Relaxed point defects in Zn3BeO4 (I-42m)

Each is one defect in a periodic cell, named by the atoms that it adds and removes. Nearby atoms may have rearranged, and its site needn't be the most stable one. Unless it was free, the lattice is the bulk crystal's, which may come from another functional.

O in place of one Zn atom (Be10O41Zn29, charge -4), loosely relaxed in r2SCAN:
80
Lattice="-4.3749 0 8.6165 -8.7497 4.3749 0 -6.5623 -6.5623 -4.3083" pbc="T T T"
O -14.783 -2.245 -3.756
O -9.893 -3.228 -3.432
O -8.264 -5.043 -3.139
Zn -6.434 -4.932 -2.746
Zn -13.158 -2.315 -2.385
Zn -10.909 -4.376 -2.163
Zn -8.733 -2.31 -2.155
Zn -10.944 -0.031 -2.182
O -14.324 -1.299 -1.081
O -11.843 -3.085 -0.964
O -5.597 -1.289 -1.004
O -9.944 -1.192 -0.989
O -11.996 1.088 -0.959
O -9.996 -5.576 -0.865
O -7.529 -3.108 -0.917
O -7.455 1.154 -0.896
Zn -4.172 -0.179 -0.194
Be -15.321 -2.163 -0.078
Be -10.99 2.083 -0.08
Zn -8.679 -4.391 0.044
Be -6.575 -2.204 -0.004
Be -10.915 -2.137 -0.023
Zn -13.264 -0.084 -0.023
Zn -8.722 -0.044 0.045
Be -6.327 1.911 0.147
O -14.359 -3.14 0.916
O -9.952 -3.034 0.935
O -16.17 -1.229 0.874
O -5.228 0.934 0.889
O -9.961 1.222 0.902
O -5.603 -3.141 0.978
O -3.116 -1.345 0.962
O -11.886 -1.169 0.972
O -7.461 -1.185 1.008
O -6.968 2.339 1.531
Zn -8.851 2.722 1.569
Zn -10.941 -4.299 2.111
Zn -13.143 -2.164 2.094
Zn -15.44 -0.003 2.126
Zn -2.284 0.018 2.149
Zn -8.722 -2.152 2.173
Zn -4.43 -2.171 2.185
Zn -10.907 0.079 2.173
Zn -6.568 0.177 2.175
O -9.352 -4.895 2.945
Zn -18.279 -2.388 3.096
O -12.222 -3.384 3.33
O -14.07 -0.894 3.276
O -9.734 3.41 3.263
O -7.611 -3.199 3.396
O -9.753 -0.962 3.376
O -5.278 -0.899 3.402
O -12.142 1.017 3.386
O -16.62 -3.475 3.452
O -7.801 0.83 3.507
Zn -6.627 2.217 4.127
Be -8.658 -4.219 4.176
Zn -15.402 -2.074 4.155
Be -13.29 -4.276 4.302
Zn -10.983 -2.198 4.295
Be -13.125 0.018 4.294
Zn -6.481 -2.033 4.435
Be -8.771 -0.008 4.374
Be -4.354 0.055 4.409
Zn -10.943 2.328 4.385
O -9.731 -3.432 5.167
O -16.551 -0.881 5.187
O -12.197 -0.976 5.257
O -14.059 0.94 5.277
O -9.784 0.982 5.303
O -5.358 1.03 5.278
O -7.861 -0.975 5.391
O -12.193 3.457 5.458
Zn -8.799 -2.318 6.443
Zn -8.839 2.283 6.429
Zn -10.951 -0.063 6.458
Zn -6.497 0.037 6.493
Zn -13.117 2.102 6.551
O -5.803 -1.436 7.485
O -7.552 1.301 7.552

O in place of one Zn atom (Be10O41Zn29, charge +1, atomic moments summing to 0.9 μB), loosely relaxed in r2SCAN:
80
Lattice="-4.3749 0 8.6165 -8.7497 4.3749 0 -6.5623 -6.5623 -4.3083" pbc="T T T"
Zn -6.579 -6.541 -4.276
O -7.895 -5.424 -3.448
O -9.71 -3.435 -3.341
O -6.116 -4.312 -2.264
Zn -13.017 -2.231 -2.298
Zn -10.913 -0.003 -2.172
Zn -10.933 -4.379 -2.136
Zn -8.731 -2.232 -2.136
O -14.113 -0.766 -1.417
O -11.949 -3.134 -0.969
O -9.993 -1.235 -0.969
O -7.531 1.218 -0.957
O -11.829 1.266 -0.981
O -9.991 -5.608 -0.942
O -5.614 -1.217 -0.927
O -7.613 -3.056 -0.822
Zn -8.753 -4.377 -0.033
Be -10.959 -2.178 -0.019
Be -6.585 -2.166 0.039
Zn -8.764 -0.007 -0.002
Zn -4.371 0.007 0.04
Be -10.896 2.207 0.011
Be -6.573 2.166 -0.004
Zn -13.044 0.156 0.063
Be -15.557 -2.396 0.209
O -14.378 -3.136 0.937
O -11.937 -1.209 0.926
O -10.018 -3.147 0.953
O -5.608 -3.134 0.989
O -16.291 -1.248 0.978
O -7.538 -1.202 1.003
O -3.138 -1.232 0.975
O -9.979 1.218 0.985
O -5.61 1.238 0.977
O -7.536 3.143 0.956
Zn -10.944 -4.388 2.144
Zn -13.114 -2.197 2.138
Zn -8.774 -2.2 2.135
Zn -17.556 -2.22 2.18
Zn -4.365 -2.165 2.181
Zn -15.309 -0.002 2.157
Zn -10.925 -0.031 2.163
Zn -6.568 0.012 2.172
Zn -2.181 0.037 2.162
Zn -8.753 2.184 2.159
O -16.55 -3.43 3.338
O -12.166 -3.425 3.347
O -14.069 -0.969 3.315
O -12.171 0.928 3.33
O -9.707 -5.33 3.358
O -7.814 -3.416 3.351
O -9.741 -1.024 3.388
O -5.345 -0.957 3.357
O -7.827 0.945 3.357
O -9.73 3.408 3.367
Be -8.654 -4.477 4.239
Zn -15.248 -2.237 4.25
Be -13.141 -4.393 4.301
Zn -10.994 -2.211 4.337
Zn -6.565 -2.19 4.308
Be -13.131 -0.016 4.3
Be -8.774 -0.021 4.316
Be -4.388 -0.005 4.315
Zn -10.99 2.139 4.314
Zn -6.583 2.16 4.291
O -16.446 -0.981 5.189
O -14.08 0.957 5.243
O -12.182 -0.976 5.283
O -7.802 -0.971 5.27
O -9.736 0.942 5.266
O -5.351 0.959 5.266
O -12.176 3.401 5.266
O -9.624 -3.479 5.379
Zn -10.962 -0.016 6.478
Zn -6.554 -0.01 6.471
Zn -8.776 2.147 6.463
Zn -13.138 2.166 6.464
Zn -8.701 -2.095 6.557
O -7.55 1.22 7.631
O -5.582 -1.224 7.654

O in place of one Zn atom (Be10O41Zn29, charge -1, atomic moments summing to 0.9 μB), loosely relaxed in r2SCAN:
80
Lattice="-4.3749 0 8.6165 -8.7497 4.3749 0 -6.5623 -6.5623 -4.3083" pbc="T T T"
O -9.789 -3.337 -3.369
O -7.991 -5.178 -3.23
Zn -10.936 -4.376 -2.158
Zn -6.555 -4.44 -2.242
Zn -13.174 -2.19 -2.225
Zn -8.743 -2.22 -2.152
Zn -10.9 0.014 -2.111
O -9.988 -5.621 -0.957
O -7.498 -3.157 -0.971
O -11.894 -3.14 -0.96
O -14.389 -1.265 -0.976
O -5.591 -1.247 -0.963
O -7.485 1.193 -0.957
O -9.96 -1.248 -0.94
O -11.984 1.114 -0.92
Zn -8.74 -4.388 -0.062
Be -15.339 -2.21 -0.021
Be -10.938 -2.203 0
Be -6.555 -2.204 -0.011
Zn -13.185 -0.079 0.02
Zn -8.732 -0.005 0.006
Zn -4.314 -0.044 -0.024
Be -10.976 2.119 -0.022
Be -6.522 2.132 0.028
O -5.515 1.149 0.94
O -14.377 -3.16 0.95
O -9.956 -3.169 0.974
O -5.62 -3.167 0.969
O -11.907 -1.274 0.985
O -3.161 -1.291 0.971
O -16.29 -1.234 0.968
O -7.506 -1.236 0.961
O -9.996 1.175 0.96
O -7.361 2.954 1.077
Zn -11.023 -4.34 2.109
Zn -17.492 -2.263 2.11
Zn -6.558 0.017 2.148
Zn -2.174 -0.026 2.093
Zn -8.778 2.215 2.092
Zn -13.165 -2.212 2.162
Zn -8.733 -2.171 2.154
Zn -4.404 -2.199 2.161
Zn -15.331 0.006 2.158
Zn -10.956 -0.021 2.156
O -9.586 -5.199 3.315
O -16.551 -3.415 3.342
O -14.099 -0.956 3.336
O -9.715 -0.97 3.347
O -12.185 0.939 3.345
O -7.814 0.948 3.334
O -9.745 3.389 3.349
O -12.17 -3.411 3.358
O -7.748 -3.363 3.367
O -5.34 -0.958 3.353
O -10.389 -5.999 4.204
Be -13.182 -4.343 4.334
Zn -10.938 -2.185 4.313
Zn -15.361 -2.146 4.302
Be -13.136 -0.009 4.319
Be -8.747 -0.003 4.309
Be -4.384 0.002 4.304
Zn -10.971 2.166 4.3
Zn -6.589 2.19 4.252
Be -8.649 -4.251 4.385
Zn -6.52 -2.15 4.393
O -9.687 -3.38 5.273
O -12.169 -0.975 5.269
O -16.531 -0.907 5.289
O -7.797 -0.936 5.284
O -14.061 0.944 5.284
O -9.731 0.952 5.258
O -5.352 0.963 5.263
O -12.196 3.401 5.281
Zn -8.699 -2.183 6.492
Zn -10.929 -0.028 6.462
Zn -6.501 0.001 6.545
Zn -8.767 2.164 6.453
Zn -13.123 2.213 6.566
O -5.793 -1.424 7.549
O -7.533 1.255 7.641

O in place of one Zn atom (Be10O41Zn29, charge -3, atomic moments summing to 0.9 μB), loosely relaxed in r2SCAN:
80
Lattice="-4.3749 0 8.6165 -8.7497 4.3749 0 -6.5623 -6.5623 -4.3083" pbc="T T T"
O -14.83 -2.463 -3.725
O -9.845 -3.296 -3.411
O -8.051 -5.109 -3.268
Zn -13.237 -2.187 -2.352
Zn -6.58 -4.477 -2.277
Zn -10.945 -4.373 -2.161
Zn -8.752 -2.259 -2.167
Zn -10.958 -0.031 -2.182
O -7.505 -3.155 -0.973
O -11.872 -3.073 -0.983
O -5.578 -1.281 -1.007
O -14.346 -1.248 -1.018
O -9.95 -1.203 -0.994
O -11.979 1.112 -0.963
O -9.979 -5.605 -0.936
O -7.449 1.149 -0.931
Zn -4.183 -0.148 -0.144
Be -10.955 2.112 -0.076
Be -15.336 -2.156 -0.03
Be -10.925 -2.152 -0.033
Be -6.55 -2.209 -0.016
Zn -13.211 -0.051 0.011
Zn -8.72 -0.038 0.014
Zn -8.731 -4.435 0.067
Be -6.339 1.93 0.077
O -14.355 -3.14 0.914
O -9.956 -3.074 0.911
O -16.2 -1.221 0.902
O -5.316 0.945 0.911
O -9.959 1.201 0.901
O -5.607 -3.139 0.98
O -3.095 -1.327 0.963
O -11.877 -1.185 0.97
O -7.484 -1.224 0.969
O -6.959 2.531 1.389
Zn -8.786 2.391 1.929
Zn -10.965 -4.313 2.113
Zn -13.153 -2.154 2.097
Zn -15.436 -0.011 2.143
Zn -2.168 0.035 2.074
Zn -8.738 -2.186 2.156
Zn -4.4 -2.174 2.168
Zn -10.923 0.067 2.171
Zn -6.551 0.066 2.171
O -9.456 -4.944 3.039
Zn -18.288 -2.439 3.096
O -12.216 -3.363 3.312
O -9.736 -0.96 3.346
O -14.086 -0.915 3.296
O -7.854 0.942 3.34
O -9.739 3.421 3.312
O -16.605 -3.481 3.408
O -7.657 -3.235 3.396
O -5.295 -0.922 3.383
O -12.148 1.01 3.383
Be -8.708 -4.244 4.219
Zn -15.393 -2.126 4.194
Zn -6.602 2.231 4.156
Be -13.222 -4.296 4.287
Zn -10.958 -2.203 4.285
Be -13.127 0.004 4.291
Be -8.771 0.03 4.301
Zn -6.485 -2.08 4.411
Be -4.354 0.047 4.37
Zn -10.974 2.338 4.4
O -9.716 -3.395 5.233
O -12.182 -0.98 5.25
O -16.561 -0.9 5.188
O -5.368 1.038 5.23
O -7.824 -0.907 5.293
O -14.068 0.922 5.269
O -9.762 0.991 5.258
O -12.224 3.463 5.438
Zn -8.712 -2.228 6.422
Zn -10.919 -0.06 6.426
Zn -8.819 2.269 6.419
Zn -6.496 0.053 6.48
Zn -13.131 2.094 6.535
O -5.808 -1.423 7.449
O -7.548 1.293 7.568

O in place of one Be atom (Be9O41Zn30, charge +2), loosely relaxed in r2SCAN:
80
Lattice="-4.3749 0 8.6165 -8.7497 4.3749 0 -6.5623 -6.5623 -4.3083" pbc="T T T"
O -7.815 -5.34 -3.362
O -9.735 -3.417 -3.341
Zn -13.023 -2.29 -2.264
Zn -10.96 -4.395 -2.165
Zn -6.684 -4.256 -2.249
Zn -8.795 -2.162 -2.162
Zn -10.944 0.015 -2.154
O -14.444 -1.304 -1.154
O -11.919 -3.165 -0.963
O -7.563 -3.139 -0.963
O -10.019 -1.23 -0.955
O -7.542 1.203 -0.959
O -9.986 -5.6 -0.947
O -5.617 -1.249 -0.949
O -11.916 1.22 -0.949
O -15.305 -2.175 -0.341
Zn -8.849 -4.288 0.016
Be -10.989 -2.171 0.006
Be -6.592 -2.196 0.003
Zn -8.769 -0.037 -0.015
Zn -4.406 -0.04 0.011
Zn -0.034 -0.022 0.007
Be -6.57 2.147 -0.023
Be -10.948 2.177 0.008
Zn -13.116 0.054 0.072
O -11.968 -1.218 0.948
O -7.527 3.124 0.922
O -5.636 -3.166 0.96
O -10.063 -3.096 0.996
O -3.153 -1.251 0.99
O -7.547 -1.25 0.967
O -9.994 1.216 0.974
O -5.623 1.204 0.965
O -7.783 -5.348 1.193
O -14.118 -3.403 1.188
Zn -10.953 -0.033 2.149
Zn -2.309 0.085 2.084
Zn -8.647 2.051 2.059
Zn -10.947 -4.375 2.19
Zn -17.554 -2.197 2.22
Zn -13.109 -2.184 2.224
Zn -8.778 -2.197 2.166
Zn -4.411 -2.195 2.167
Zn -6.564 -0.048 2.151
Zn -15.334 0.053 2.241
O -9.528 3.583 3.163
O -12.19 0.936 3.325
O -9.747 -5.336 3.409
O -16.558 -3.435 3.356
O -12.146 -3.408 3.409
O -7.816 -3.37 3.415
O -14.099 -0.951 3.367
O -5.332 -0.961 3.364
O -9.715 -0.944 3.354
O -7.779 0.946 3.356
Be -13.154 -4.362 4.31
Be -8.765 -4.366 4.335
Zn -15.322 -2.195 4.292
Zn -6.567 -2.153 4.348
Zn -10.919 -2.15 4.327
Be -13.147 -0.006 4.324
Be -8.753 0 4.314
Be -4.362 -0.022 4.324
Zn -6.487 2.098 4.326
Zn -11.057 2.043 4.435
O -9.714 -3.405 5.299
O -16.543 -0.952 5.274
O -12.174 -0.951 5.278
O -7.804 -0.934 5.291
O -5.279 0.904 5.317
O -14.092 0.969 5.273
O -9.716 0.97 5.271
O -12.134 3.387 5.264
Zn -8.744 -2.176 6.477
Zn -10.942 -0.024 6.487
Zn -6.564 0.001 6.482
Zn -8.765 2.14 6.529
Zn -13.15 2.177 6.488
O -5.622 -1.244 7.672
O -7.535 1.19 7.707

O in place of one Be atom (Be9O41Zn30, charge -2), loosely relaxed in r2SCAN:
80
Lattice="-4.3749 0 8.6165 -8.7497 4.3749 0 -6.5623 -6.5623 -4.3083" pbc="T T T"
Zn -6.588 -6.533 -4.257
O -9.735 -3.367 -3.404
O -7.834 -5.296 -3.34
Zn -10.916 -4.385 -2.26
Zn -6.579 -4.344 -2.175
Zn -13.139 -2.17 -2.22
Zn -8.788 -2.158 -2.2
Zn -10.989 0.012 -2.199
O -14.174 -1.031 -1.168
O -11.853 -3.131 -1.074
O -10.023 -5.602 -1.021
O -7.569 -3.105 -1.009
O -10.017 -1.21 -1.006
O -5.632 -1.23 -0.981
O -7.546 1.215 -0.972
O -11.876 1.278 -1.006
Zn -8.833 -4.325 -0.06
Be -10.982 -2.159 -0.037
Be -6.595 -2.202 -0.03
Zn -13.144 0.038 -0.028
Zn -8.78 -0.02 -0.038
Zn -4.399 -0.037 -0.001
Be -10.938 2.206 -0.034
Be -6.606 2.176 0.002
O -10.07 -3.094 0.946
O -7.57 -1.257 0.918
O -11.91 -1.185 0.935
O -3.174 -1.244 0.918
O -9.989 1.204 0.885
O -5.644 1.195 0.949
O -7.545 3.125 0.943
O -5.614 -3.105 0.951
O -7.824 -5.312 1.148
O -14.815 -2.684 1.24
O -13.693 -3.78 1.256
Zn -10.993 -4.354 2.15
Zn -8.788 -2.221 2.136
Zn -4.342 -2.206 2.141
Zn -6.562 -0.101 2.099
Zn -15.316 0.01 2.141
Zn -10.94 0.038 2.131
Zn -2.182 -0.008 2.142
Zn -8.76 2.164 2.131
Zn -17.534 -2.165 2.176
Zn -13.088 -2.096 2.196
O -9.878 3.229 3.167
O -5.319 -0.979 3.328
O -9.711 -0.931 3.323
O -12.175 0.947 3.349
O -7.775 0.893 3.267
O -9.783 -5.296 3.394
O -16.618 -3.431 3.386
O -12.138 -3.372 3.416
O -7.798 -3.341 3.371
O -14.083 -0.883 3.383
Zn -6.377 2.025 4.025
Zn -15.34 -2.163 4.2
Be -13.133 -4.344 4.304
Be -8.771 -4.332 4.29
Zn -6.563 -2.163 4.318
Zn -10.931 -2.134 4.314
Be -13.137 0.041 4.319
Be -8.736 0.009 4.29
Be -4.332 -0.036 4.296
Zn -10.917 2.188 4.318
O -9.707 -3.346 5.24
O -16.526 -0.934 5.182
O -5.26 0.897 5.25
O -12.177 -0.921 5.271
O -7.778 -0.918 5.273
O -9.694 0.941 5.271
O -14.087 0.997 5.286
O -12.16 3.384 5.271
Zn -8.752 -2.168 6.444
Zn -10.945 0.012 6.451
Zn -6.574 0.093 6.459
Zn -13.148 2.221 6.482
Zn -8.816 2.172 6.511
O -5.613 -1.173 7.653
O -7.556 1.208 7.731

O in place of one Be atom (Be9O41Zn30, charge +1, atomic moments summing to 0.9 μB), loosely relaxed in r2SCAN:
80
Lattice="-4.3749 0 8.6165 -8.7497 4.3749 0 -6.5623 -6.5623 -4.3083" pbc="T T T"
O -7.832 -5.336 -3.351
O -9.739 -3.41 -3.345
Zn -13.034 -2.292 -2.265
Zn -10.956 -4.387 -2.165
Zn -6.686 -4.263 -2.245
Zn -8.796 -2.161 -2.164
Zn -10.943 0.013 -2.157
O -14.415 -1.281 -1.188
O -11.916 -3.164 -0.962
O -7.57 -3.132 -0.964
O -10.019 -1.229 -0.959
O -11.918 1.214 -0.95
O -7.534 1.201 -0.962
O -9.996 -5.598 -0.948
O -5.623 -1.248 -0.95
O -15.314 -2.179 -0.363
Zn -8.844 -4.296 0.019
Be -10.989 -2.173 0.005
Be -6.596 -2.199 0.002
Zn -13.148 0.025 0.029
Zn -8.764 -0.04 -0.018
Zn -4.406 -0.04 0.013
Zn -0.04 -0.012 0.027
Be -6.568 2.148 -0.015
Be -10.948 2.168 0.011
O -5.63 -3.167 0.949
O -11.968 -1.211 0.939
O -7.53 3.115 0.921
O -10.067 -3.092 1.001
O -3.16 -1.265 0.985
O -7.543 -1.248 0.968
O -9.991 1.202 0.968
O -5.624 1.201 0.972
O -7.795 -5.342 1.215
O -14.108 -3.406 1.204
Zn -10.956 -0.033 2.148
Zn -2.311 0.069 2.089
Zn -8.656 2.055 2.068
Zn -10.951 -4.377 2.195
Zn -17.559 -2.192 2.235
Zn -13.104 -2.173 2.222
Zn -8.769 -2.203 2.17
Zn -4.409 -2.212 2.164
Zn -6.56 -0.053 2.161
Zn -15.328 0.057 2.238
O -9.581 3.525 3.141
O -12.172 0.947 3.337
O -9.757 -5.325 3.43
O -16.56 -3.438 3.363
O -12.15 -3.409 3.413
O -7.815 -3.361 3.424
O -5.323 -0.972 3.362
O -14.089 -0.938 3.37
O -9.715 -0.943 3.352
O -7.777 0.94 3.355
Be -13.153 -4.367 4.311
Be -8.767 -4.358 4.339
Zn -15.319 -2.189 4.274
Zn -10.925 -2.159 4.319
Be -13.138 0.004 4.326
Be -8.749 0 4.314
Be -4.358 -0.023 4.326
Zn -6.494 2.102 4.326
Zn -6.566 -2.154 4.354
Zn -11.012 2.089 4.402
O -9.713 -3.396 5.308
O -16.539 -0.955 5.271
O -12.172 -0.948 5.279
O -7.802 -0.931 5.297
O -5.277 0.9 5.314
O -14.081 0.975 5.283
O -9.717 0.967 5.266
O -12.13 3.385 5.266
Zn -8.742 -2.17 6.479
Zn -10.941 -0.023 6.478
Zn -6.564 0.011 6.491
Zn -8.767 2.142 6.525
Zn -13.139 2.191 6.493
O -5.622 -1.245 7.678
O -7.538 1.183 7.718

O in place of one Be atom (Be9O41Zn30, charge -1, atomic moments summing to 0.9 μB), loosely relaxed in r2SCAN:
80
Lattice="-4.3749 0 8.6165 -8.7497 4.3749 0 -6.5623 -6.5623 -4.3083" pbc="T T T"
Zn -15.31 -2.172 -4.25
O -9.729 -3.4 -3.393
O -7.805 -5.297 -3.343
Zn -10.947 -4.364 -2.208
Zn -6.569 -4.34 -2.158
Zn -13.13 -2.168 -2.187
Zn -8.783 -2.171 -2.199
Zn -10.974 0.012 -2.179
O -14.152 -1.012 -1.148
O -10.014 -5.577 -0.992
O -11.894 -3.144 -0.99
O -7.55 -3.085 -1.002
O -10.007 -1.224 -1
O -5.618 -1.228 -0.984
O -7.519 1.211 -0.982
O -11.855 1.292 -1.004
Zn -8.814 -4.289 -0.068
Be -10.969 -2.152 -0.018
Be -6.577 -2.179 -0.017
Zn -4.39 -0.051 0.012
Zn -8.762 -0.023 -0.042
Zn -13.12 0.076 -0.027
Be -10.915 2.204 -0.022
Be -6.575 2.171 -0.005
O -15.266 -2.777 0.651
O -11.901 -1.176 0.942
O -7.545 -1.229 0.94
O -3.148 -1.234 0.931
O -9.965 1.199 0.89
O -5.616 1.201 0.948
O -7.501 3.125 0.948
O -10.046 -3.082 0.961
O -5.594 -3.083 0.958
O -7.812 -5.281 1.161
O -14.097 -3.454 1.227
Zn -8.761 -2.203 2.148
Zn -6.566 -0.046 2.133
Zn -2.197 0.039 2.139
Zn -15.309 0.071 2.147
Zn -10.92 0.054 2.138
Zn -8.723 2.151 2.109
Zn -10.89 -4.382 2.162
Zn -17.5 -2.182 2.16
Zn -4.34 -2.173 2.158
Zn -13.019 -2.1 2.204
O -9.917 3.185 3.118
O -12.151 -3.418 3.348
O -14.095 -0.944 3.318
O -9.704 -0.931 3.325
O -5.32 -0.949 3.345
O -12.19 0.934 3.338
O -7.766 0.946 3.337
O -9.737 -5.327 3.407
O -16.562 -3.437 3.357
O -7.787 -3.341 3.387
Zn -6.447 2.095 4.204
Be -13.122 -4.371 4.303
Be -8.747 -4.345 4.301
Zn -15.328 -2.174 4.252
Zn -10.923 -2.169 4.288
Zn -6.548 -2.157 4.323
Be -13.143 0.011 4.291
Be -8.74 0.001 4.301
Be -4.345 -0.004 4.306
Zn -10.946 2.168 4.328
O -9.708 -3.36 5.232
O -12.185 -0.962 5.23
O -16.508 -0.946 5.207
O -7.776 -0.927 5.277
O -9.72 0.917 5.269
O -5.29 0.941 5.284
O -14.078 0.969 5.268
O -12.164 3.406 5.271
Zn -8.751 -2.181 6.441
Zn -10.974 -0.037 6.441
Zn -6.538 0.004 6.472
Zn -13.124 2.197 6.466
Zn -8.844 2.018 6.589
O -5.568 -1.201 7.666
O -7.505 1.173 7.709

Zn in place of one O atom (Be10O39Zn31, charge +2), relaxed in r2SCAN:
80
Lattice="-4.3749 0 8.6165 -8.7497 4.3749 0 -6.5623 -6.5623 -4.3083" pbc="T T T"
O -7.861 -5.413 -3.417
O -9.739 -3.456 -3.342
Zn -6.641 -4.242 -2.638
Zn -11.035 -4.346 -2.155
Zn -8.773 -2.228 -2.178
Zn -10.876 -0.04 -2.227
Zn -13.284 -1.95 -2
O -11.755 1.319 -1.087
O -10.026 -5.623 -1.016
O -7.47 -3.303 -1.009
O -11.978 -3.08 -0.971
O -9.964 -1.254 -0.967
O -5.599 -1.287 -0.981
O -7.522 1.242 -0.95
Zn -14.869 -0.5 -0.443
Zn -8.885 -4.404 -0.05
Be -10.936 -2.213 -0.012
Be -6.545 -2.211 -0.049
Zn -8.72 -0.021 -0.016
Zn -4.4 -0.037 0.014
Zn -12.65 0.131 0.049
Be -10.856 2.242 -0.047
Be -6.569 2.205 0.027
Be -15.61 -2.633 0.243
O -5.568 -3.314 0.871
O -9.987 -3.173 0.941
O -16.218 -1.267 0.873
O -7.49 -1.301 0.906
O -3.151 -1.28 0.93
O -9.956 1.227 0.92
O -5.627 1.209 0.946
O -14.4 -3.241 0.981
O -11.841 -1.274 1.023
O -7.476 3.223 1.038
Zn -10.971 -4.385 2.141
Zn -13.154 -2.231 2.141
Zn -8.735 -2.214 2.114
Zn -4.379 -2.216 2.128
Zn -6.581 -0.036 2.129
Zn -2.229 -0.039 2.138
Zn -8.715 2.173 2.117
Zn -17.579 -2.217 2.179
Zn -10.85 0.029 2.168
Zn -15.273 -0.041 2.262
O -9.698 -5.305 3.322
O -16.565 -3.409 3.331
O -7.753 -3.416 3.306
O -9.655 -0.961 3.303
O -5.332 -0.999 3.299
O -12.204 0.879 3.287
O -7.792 0.947 3.317
O -9.785 3.311 3.349
O -12.186 -3.44 3.354
O -14.092 -1.046 3.375
Zn -10.965 -2.098 4.192
Be -13.197 -4.41 4.269
Be -8.712 -4.35 4.257
Zn -19.631 -2.206 4.298
Zn -6.554 -2.182 4.311
Be -13.133 -0.053 4.299
Be -8.726 -0.009 4.29
Be -4.396 -0.023 4.269
Zn -11.042 2.064 4.316
Zn -6.561 2.15 4.262
Zn -15.37 -2.218 4.363
O -9.659 -3.302 5.122
O -7.764 -0.944 5.244
O -14.056 0.948 5.222
O -5.329 0.949 5.233
O -12.16 3.405 5.235
O -12.168 -0.986 5.285
O -16.577 -0.942 5.276
O -9.738 0.919 5.252
Zn -8.727 -2.165 6.414
Zn -6.543 -0.005 6.45
Zn -13.129 2.162 6.444
Zn -10.952 -0.02 6.49
Zn -8.811 2.079 6.52
O -5.537 -1.189 7.637
O -7.552 1.174 7.649

Zn in place of one O atom (Be10O39Zn31, charge +4), relaxed in r2SCAN:
80
Lattice="-4.3749 0 8.6165 -8.7497 4.3749 0 -6.5623 -6.5623 -4.3083" pbc="T T T"
O -7.813 -5.402 -3.31
O -9.705 -3.439 -3.335
Zn -6.754 -4.174 -2.357
Zn -12.908 -2.362 -2.415
Zn -10.862 -0.006 -2.259
Zn -10.944 -4.426 -2.17
Zn -8.793 -2.163 -2.152
O -11.661 1.441 -1.226
O -9.98 -5.607 -0.97
O -7.547 -3.201 -0.954
O -11.965 -3.14 -0.982
O -5.604 -1.297 -0.971
O -10.031 -1.219 -0.97
O -7.528 1.196 -0.99
Be -10.995 -2.178 -0.066
Be -10.767 2.322 -0.125
Zn -8.84 -4.353 -0.01
Be -6.573 -2.23 -0.049
Zn -8.719 -0.048 -0.033
Zn -4.407 -0.031 -0.022
Be -6.581 2.138 -0.044
Be -15.764 -2.635 0.221
Zn -12.461 0.723 0.257
Zn -14.152 -1.022 0.525
O -5.56 -3.363 0.887
O -14.38 -3.072 0.886
O -10.06 -3.092 0.942
O -7.487 -1.296 0.936
O -3.176 -1.321 0.896
O -16.189 -1.238 0.872
O -12.129 -1.17 0.864
O -10.022 1.186 0.875
O -5.614 1.222 0.931
O -7.553 3.131 0.928
Zn -10.923 -4.395 2.124
Zn -8.772 -2.176 2.106
Zn -2.27 -0.057 2.129
Zn -6.594 -0.002 2.114
Zn -8.779 2.14 2.082
Zn -17.578 -2.221 2.197
Zn -4.403 -2.127 2.234
Zn -10.87 -0.017 2.175
Zn -13.036 -2.319 2.325
Zn -15.407 0.075 2.367
O -12.203 0.889 3.249
O -9.665 -5.287 3.324
O -16.54 -3.419 3.317
O -14.095 -1.009 3.287
O -9.706 -0.968 3.332
O -5.354 -0.923 3.33
O -7.821 0.971 3.298
O -9.815 3.298 3.304
O -12.099 -3.495 3.426
O -7.846 -3.321 3.399
Zn -10.885 -6.487 4.299
Be -13.148 -4.43 4.33
Be -8.752 -4.349 4.31
Zn -15.276 -2.244 4.276
Zn -10.897 -2.16 4.31
Be -13.126 -0.029 4.272
Be -8.744 0.027 4.282
Be -4.383 0.019 4.297
Zn -11.066 2.056 4.32
Zn -6.577 2.128 4.259
Zn -6.558 -2.118 4.351
O -16.514 -0.952 5.221
O -12.179 -0.987 5.244
O -7.787 -0.885 5.238
O -14.046 0.973 5.175
O -5.331 0.983 5.24
O -12.144 3.422 5.235
O -9.697 -3.433 5.299
O -9.733 0.964 5.251
Zn -8.743 -2.113 6.38
Zn -6.539 0.017 6.441
Zn -13.115 2.167 6.429
Zn -10.947 -0.045 6.458
Zn -8.784 2.077 6.511
O -5.473 -1.117 7.617
O -7.52 1.207 7.665
